Relaxed point defects in Si2BAs (I-42d)

Each is one defect in a periodic cell, named by the atoms that it adds and removes. Nearby atoms may have rearranged, and its site needn't be the most stable one. Unless it was free, the lattice is the bulk crystal's, which may come from another functional.

One interstitial Co atom (As12B12CoSi24, charge +1, atomic moments summing to 1.8 μB), loosely relaxed in r2SCAN:
49
Lattice="2.5426 -7.6278 -5.0219 2.5426 7.6278 -5.0219 7.6278 -2.5426 5.0219" pbc="T T T"
B 5.095 -2.534 -7.528
B 5.07 2.535 -7.52
Si 3.859 -3.488 -6.256
Si 6.358 -1.574 -6.269
Si 3.785 1.58 -6.269
B 2.549 -7.626 -5.014
As 5.102 -5.105 -5.01
B 2.561 -2.55 -5.029
B 7.621 -2.535 -5.015
As 5.081 0.008 -5.018
As 10.169 -0.003 -5.007
B 7.626 2.533 -5.018
As 5.089 5.082 -5.018
Si 3.5 -6.357 -3.75
Si 6.682 -3.828 -3.782
Si 11.774 -3.804 -3.751
Si 3.506 -1.277 -3.779
Si 8.585 -1.274 -3.751
Si 6.662 1.276 -3.757
Si 3.489 3.825 -3.756
As 5.046 -2.612 -2.554
As 5.089 -7.627 -2.508
B 7.626 -5.078 -2.496
As 10.17 -2.546 -2.507
B 2.58 -0.02 -2.492
B 7.623 0 -2.497
As 5.082 2.551 -2.515
B 7.622 5.08 -2.503
Si 6.275 -1.042 -1.357
Si 8.988 1.044 -1.356
Si 8.927 -4.142 -1.264
Si 6.334 4.141 -1.261
Si 8.88 -9.235 -1.228
Si 6.356 -6.053 -1.246
Si 3.796 -4.152 -1.236
Si 1.289 -0.947 -1.235
Si 3.852 0.963 -1.248
As 7.617 -2.592 -0.009
B 5.126 -0.024 0.003
B 10.131 0.016 0.006
As 7.651 2.595 -0.012
Co 7.624 0.009 0.092
Si 9.236 -6.366 1.242
Si 6.017 -3.811 1.26
Si 4.135 -1.274 1.267
Si 9.238 -1.299 1.3
Si 6.029 1.293 1.291
As 7.677 -5.033 2.454
As 7.638 -0.006 2.61

One interstitial Co atom (As12B12CoSi24, charge -1), loosely relaxed in r2SCAN:
49
Lattice="2.5426 -7.6278 -5.0219 2.5426 7.6278 -5.0219 7.6278 -2.5426 5.0219" pbc="T T T"
B 5.176 -2.533 -7.525
As 7.618 -0.016 -7.531
Si 3.811 -3.493 -6.308
Si 6.35 -1.61 -6.256
Si 3.803 1.608 -6.273
B 2.582 2.533 -5.054
As 5.065 -5.088 -5.041
B 7.631 -2.546 -5.012
As 5.086 0.014 -5.019
As 10.158 -0.02 -5.014
B 7.624 2.536 -5.028
Si 3.493 -6.37 -3.773
Si 11.789 -3.868 -3.769
Si 6.654 -3.813 -3.776
Si 3.484 -1.245 -3.779
Si 6.686 1.252 -3.76
Si 3.665 3.81 -3.767
Si 8.591 -1.293 -3.739
B 2.539 -5.092 -2.529
B 7.598 -5.072 -2.515
As 10.192 -2.574 -2.515
As 5.076 -2.533 -2.533
B 2.529 0.023 -2.516
B 7.633 -0.019 -2.502
As 5.123 2.518 -2.49
As 10.161 2.535 -2.506
B 7.607 5.068 -2.525
Si 6.347 -6.052 -1.261
Si 3.823 -4.134 -1.28
Si 8.886 -4.117 -1.261
Si 1.266 -0.95 -1.272
Si 3.795 0.952 -1.252
Si 6.343 4.148 -1.254
Si 6.345 -0.956 -1.25
Si 8.898 0.948 -1.235
B 10.16 -5.07 -0.019
As 2.579 -2.531 -0.04
As 7.631 -2.517 0.007
B 5.059 -0.003 -0.007
As 7.558 2.53 -0.042
B 10.163 5.059 -0.012
Si 9.214 -6.355 1.237
Si 6.044 -3.814 1.247
Si 4.124 -1.27 1.253
Si 9.222 -1.209 1.277
Si 5.983 1.277 1.254
Co 9.137 1.256 1.339
As 7.505 -0.009 2.551
Si 6.322 -1.639 3.782

One interstitial Co atom (As12B12CoSi24, atomic moments summing to 1 μB), loosely relaxed in r2SCAN:
49
Lattice="2.5426 -7.6278 -5.0219 2.5426 7.6278 -5.0219 7.6278 -2.5426 5.0219" pbc="T T T"
B 5.135 -2.528 -7.486
As 7.621 -0.014 -7.529
B 5.075 2.539 -7.538
Si 3.816 -3.522 -6.257
Si 3.788 1.588 -6.294
Si 6.35 -1.584 -6.246
As 5.073 -5.108 -5.02
B 7.631 -2.545 -5.014
As 5.071 0.012 -5.014
As 10.163 -0.015 -5.014
B 2.553 2.52 -5.038
B 7.625 2.532 -5.026
Si 3.488 -6.372 -3.758
Si 6.658 -3.815 -3.774
Si 11.785 -3.842 -3.79
Si 3.485 -1.261 -3.77
Si 8.594 -1.293 -3.751
Si 6.69 1.252 -3.764
Si 3.679 3.762 -3.818
B 7.602 -5.079 -2.513
As 10.182 -2.578 -2.527
As 5.077 -2.54 -2.529
B 2.534 0.014 -2.516
B 7.636 -0.024 -2.504
As 5.127 2.52 -2.486
As 10.16 2.54 -2.505
B 7.616 5.078 -2.527
Si 6.351 -6.053 -1.258
Si 3.824 -4.139 -1.274
Si 8.891 -4.13 -1.261
Si 1.268 -0.952 -1.269
Si 6.35 -0.966 -1.254
Si 3.799 0.947 -1.253
Si 8.894 0.962 -1.254
Si 6.342 4.169 -1.269
B 10.158 -5.079 -0.004
As 2.586 -2.524 -0.034
As 7.627 -2.539 0
B 5.067 -0.012 -0.012
As 7.53 2.535 -0.049
Si 9.208 -6.357 1.249
Si 6.041 -3.818 1.247
Si 5.979 1.272 1.249
Si 4.128 -1.265 1.254
Si 9.212 -1.248 1.269
Co 9.162 1.404 1.314
As 7.541 -0.005 2.533
Si 6.326 -1.626 3.783
B 7.629 -2.556 5.007

One interstitial Co atom (As12B12CoSi24, charge +2, atomic moments summing to 1 μB), loosely relaxed in r2SCAN:
49
Lattice="2.5426 -7.6278 -5.0219 2.5426 7.6278 -5.0219 7.6278 -2.5426 5.0219" pbc="T T T"
B 5.09 -2.529 -7.463
As 7.616 0.004 -7.535
B 5.075 2.546 -7.528
Si 6.368 -1.559 -6.262
Si 3.813 1.57 -6.307
Si 3.776 -3.547 -6.222
As 5.083 -5.104 -5.005
B 7.632 -2.557 -5.012
As 5.068 0.008 -4.998
As 10.162 -0.004 -5.016
B 7.625 2.538 -5.019
Si 3.738 3.705 -3.876
Si 3.484 -6.358 -3.765
Si 6.659 -3.814 -3.772
Si 11.726 -3.801 -3.838
Si 3.489 -1.273 -3.763
Si 8.595 -1.285 -3.772
Si 6.698 1.251 -3.78
B 7.599 -5.078 -2.5
As 10.164 -2.573 -2.5
As 5.083 -2.544 -2.52
B 2.536 0.009 -2.507
B 7.626 -0.027 -2.503
As 5.127 2.502 -2.472
As 10.162 2.547 -2.503
B 7.617 5.08 -2.522
Si 6.347 -6.048 -1.256
Si 3.835 -4.141 -1.282
Si 8.884 -4.137 -1.255
Si 1.264 -0.952 -1.272
Si 6.346 -0.966 -1.258
Si 8.906 0.956 -1.295
Si 6.33 4.169 -1.301
Si 8.861 -9.245 -1.244
Si 3.795 0.943 -1.248
B 10.138 -5.075 0.022
As 2.596 -2.513 -0.037
As 7.618 -2.541 -0.002
B 5.071 -0.005 0
B 10.17 -0.027 -0.01
As 7.54 2.544 -0.033
Si 6.039 -3.817 1.247
Si 9.199 -6.363 1.255
Si 4.131 -1.258 1.256
Si 9.211 -1.289 1.255
Si 5.975 1.279 1.258
Co 9.243 1.414 1.325
As 7.554 -0.007 2.533
B 7.63 -2.54 5.01
